Relaxed structures from a DFT study of SiCl4 adsorbed on Si(100)-(2×1), with one H on each dimer atom

They can include metastable forms and reference structures, such as a clean host or a free molecule. Learned potentials proposed many of the starting structures, and made any amorphous part.

A slab (Cl4H24Si57), relaxed in r2SCAN+rVV10 with the first 32 atoms held:
85
Lattice="10.8715 0 0 0 10.8715 0 0 0 31" pbc="T T F"
H 0.806 0.806 5.006
H 6.239 0.804 5
H 1.912 1.912 5.006
H 7.35 1.914 5
H 3.524 3.524 5.006
H 8.957 3.522 5
H 4.63 4.63 5.006
H 10.068 4.632 5
H 0.804 6.239 5
H 6.242 6.242 5.006
H 7.348 7.348 5.006
H 1.914 7.35 5
H 3.522 8.957 5
H 8.959 8.959 5.006
H 4.632 10.068 5
H 10.066 10.066 5.006
Si 0 0 5.928
Si 5.436 0 5.928
Si 2.718 2.718 5.928
Si 8.154 2.718 5.928
Si 0 5.436 5.928
Si 5.436 5.436 5.928
Si 2.718 8.154 5.928
Si 8.154 8.154 5.928
Si 4.077 1.359 7.287
Si 9.513 1.359 7.287
Si 1.359 4.077 7.287
Si 6.795 4.077 7.287
Si 4.077 6.795 7.287
Si 9.513 6.795 7.287
Si 1.359 9.513 7.287
Si 6.795 9.513 7.287
Si 8.13 0.023 8.643
Si 5.459 2.694 8.643
Si 10.85 2.74 8.644
Si 8.176 5.414 8.644
Si 2.695 5.46 8.643
Si 0.024 8.131 8.643
Si 5.412 8.178 8.645
Si 2.742 10.848 8.645
Si 1.36 1.358 9.92
Si 4.077 4.077 9.916
Si 6.794 6.796 9.92
Si 9.512 9.513 9.916
Si 6.79 1.354 10.083
Si 9.513 4.077 10.082
Si 1.364 6.8 10.083
Si 4.077 9.513 10.088
Si 2.721 2.719 11.233
Si 5.433 5.436 11.233
Si 8.154 8.157 11.234
Si 0 10.869 11.233
Si 8.149 2.714 11.476
Si 0.004 5.44 11.476
Si 2.721 8.156 11.493
Si 5.434 10.869 11.494
Si 9.582 1.282 12.717
Si 3.999 1.437 12.734
Si 1.436 4.008 12.717
Si 6.717 4.146 12.717
Si 4.156 6.718 12.735
Si 9.444 6.872 12.717
Si 6.872 9.433 12.735
Si 1.281 9.591 12.733
Si 2.187 0.53 13.935
Si 0.49 2.228 13.929
Si 4.93 3.228 13.948
Si 3.223 4.927 13.947
Si 7.664 5.925 13.928
Si 5.967 7.622 13.94
Si 10.362 8.659 13.947
Si 8.663 10.366 13.947
H 2.522 0.195 15.345
H 0.116 2.602 15.325
H 5.313 2.862 15.343
H 2.84 5.294 15.342
H 8.04 5.549 15.324
H 10.729 8.276 15.343
H 8.297 10.75 15.342
H 5.631 7.957 15.351
Cl 5.266 10.691 16.541
Cl 2.91 8.336 16.573
Si 3.95 9.666 17.691
Cl 2.662 0.096 18.549
Cl 4.969 8.668 19.124

A slab (Cl4H24Si57), relaxed in r2SCAN+rVV10 with the first 32 atoms held:
85
Lattice="10.8715 0 0 0 10.8715 0 0 0 31" pbc="T T F"
H 0.806 0.806 5.006
H 6.239 0.804 5
H 1.912 1.912 5.006
H 7.35 1.914 5
H 3.524 3.524 5.006
H 8.957 3.522 5
H 4.63 4.63 5.006
H 10.068 4.632 5
H 0.804 6.239 5
H 6.242 6.242 5.006
H 7.348 7.348 5.006
H 1.914 7.35 5
H 3.522 8.957 5
H 8.959 8.959 5.006
H 4.632 10.068 5
H 10.066 10.066 5.006
Si 0 0 5.928
Si 5.436 0 5.928
Si 2.718 2.718 5.928
Si 8.154 2.718 5.928
Si 0 5.436 5.928
Si 5.436 5.436 5.928
Si 2.718 8.154 5.928
Si 8.154 8.154 5.928
Si 4.077 1.359 7.287
Si 9.513 1.359 7.287
Si 1.359 4.077 7.287
Si 6.795 4.077 7.287
Si 4.077 6.795 7.287
Si 9.513 6.795 7.287
Si 1.359 9.513 7.287
Si 6.795 9.513 7.287
Si 8.129 0.024 8.643
Si 5.459 2.694 8.644
Si 10.851 2.741 8.644
Si 8.178 5.413 8.644
Si 2.695 5.457 8.643
Si 0.023 8.13 8.644
Si 5.413 8.179 8.643
Si 2.742 10.849 8.644
Si 1.362 1.361 9.92
Si 4.076 4.075 9.919
Si 6.796 6.799 9.915
Si 9.509 9.512 9.915
Si 6.794 1.357 10.086
Si 9.515 4.077 10.083
Si 1.36 6.792 10.083
Si 4.079 9.514 10.086
Si 10.867 0.001 11.225
Si 2.723 2.714 11.243
Si 5.435 5.441 11.226
Si 8.153 8.154 11.236
Si 5.437 0 11.492
Si 8.155 2.718 11.481
Si 0.003 5.434 11.487
Si 2.719 8.152 11.481
Si 9.589 1.282 12.723
Si 4.006 1.433 12.743
Si 1.438 3.998 12.732
Si 6.719 4.158 12.71
Si 4.154 6.718 12.724
Si 9.438 6.87 12.726
Si 6.872 9.435 12.734
Si 1.278 9.587 12.709
Si 2.201 0.498 13.934
Si 0.506 2.207 13.947
Si 4.94 3.236 13.942
Si 3.229 4.929 13.947
Si 7.648 5.938 13.94
Si 5.944 7.64 13.946
Si 10.37 8.661 13.941
Si 8.667 10.363 13.945
H 2.546 0.074 15.319
H 0.127 2.578 15.343
H 5.357 2.894 15.33
H 2.856 5.31 15.342
H 8.023 5.553 15.333
H 5.565 8.004 15.343
H 10.756 8.288 15.335
H 8.302 10.743 15.342
Cl 5.405 0.105 16.632
Cl 3.08 2.353 17.384
Si 4.026 0.673 18.002
Cl 2.675 10.061 18.254
Cl 4.955 1.046 19.758

A slab (Cl4H24Si57), relaxed in r2SCAN+rVV10 with the first 32 atoms held:
85
Lattice="10.8715 0 0 0 10.8715 0 0 0 31" pbc="T T F"
H 0.806 0.806 5.006
H 6.239 0.804 5
H 1.912 1.912 5.006
H 7.35 1.914 5
H 3.524 3.524 5.006
H 8.957 3.522 5
H 4.63 4.63 5.006
H 10.068 4.632 5
H 0.804 6.239 5
H 6.242 6.242 5.006
H 7.348 7.348 5.006
H 1.914 7.35 5
H 3.522 8.957 5
H 8.959 8.959 5.006
H 4.632 10.068 5
H 10.066 10.066 5.006
Si 0 0 5.928
Si 5.436 0 5.928
Si 2.718 2.718 5.928
Si 8.154 2.718 5.928
Si 0 5.436 5.928
Si 5.436 5.436 5.928
Si 2.718 8.154 5.928
Si 8.154 8.154 5.928
Si 4.077 1.359 7.287
Si 9.513 1.359 7.287
Si 1.359 4.077 7.287
Si 6.795 4.077 7.287
Si 4.077 6.795 7.287
Si 9.513 6.795 7.287
Si 1.359 9.513 7.287
Si 6.795 9.513 7.287
Si 8.132 0.022 8.644
Si 5.458 2.696 8.644
Si 10.849 2.742 8.643
Si 8.178 5.413 8.643
Si 2.694 5.46 8.645
Si 0.024 8.13 8.645
Si 5.412 8.176 8.643
Si 2.74 10.848 8.643
Si 1.359 1.359 9.916
Si 4.076 4.078 9.919
Si 6.795 6.795 9.916
Si 9.514 9.511 9.919
Si 6.795 1.359 10.081
Si 9.519 4.083 10.083
Si 1.359 6.795 10.089
Si 4.071 9.507 10.082
Si 0.003 0 11.233
Si 2.715 2.718 11.234
Si 5.436 5.439 11.233
Si 8.154 8.151 11.234
Si 8.159 2.723 11.473
Si 0.003 5.439 11.496
Si 2.715 8.151 11.495
Si 5.431 10.866 11.473
Si 9.59 1.291 12.714
Si 4 1.427 12.715
Si 1.439 3.999 12.736
Si 6.727 4.154 12.714
Si 4.155 6.715 12.736
Si 9.435 6.875 12.737
Si 6.863 9.436 12.715
Si 1.279 9.59 12.736
Si 2.213 0.509 13.946
Si 0.506 2.207 13.947
Si 4.951 3.203 13.925
Si 3.254 4.9 13.938
Si 7.643 5.941 13.946
Si 5.946 7.649 13.946
Si 10.336 8.689 13.939
Si 8.64 10.386 13.926
H 2.598 0.144 15.342
H 0.121 2.57 15.342
H 5.325 2.829 15.322
H 8.006 5.556 15.342
H 5.581 8.033 15.342
H 8.264 10.761 15.322
H 2.928 5.227 15.352
H 10.664 8.363 15.353
Cl 0.167 5.606 16.434
Cl 2.527 7.965 16.476
Si 1.373 6.739 17.603
Cl 2.567 5.523 18.69
Cl 0.229 7.862 18.834
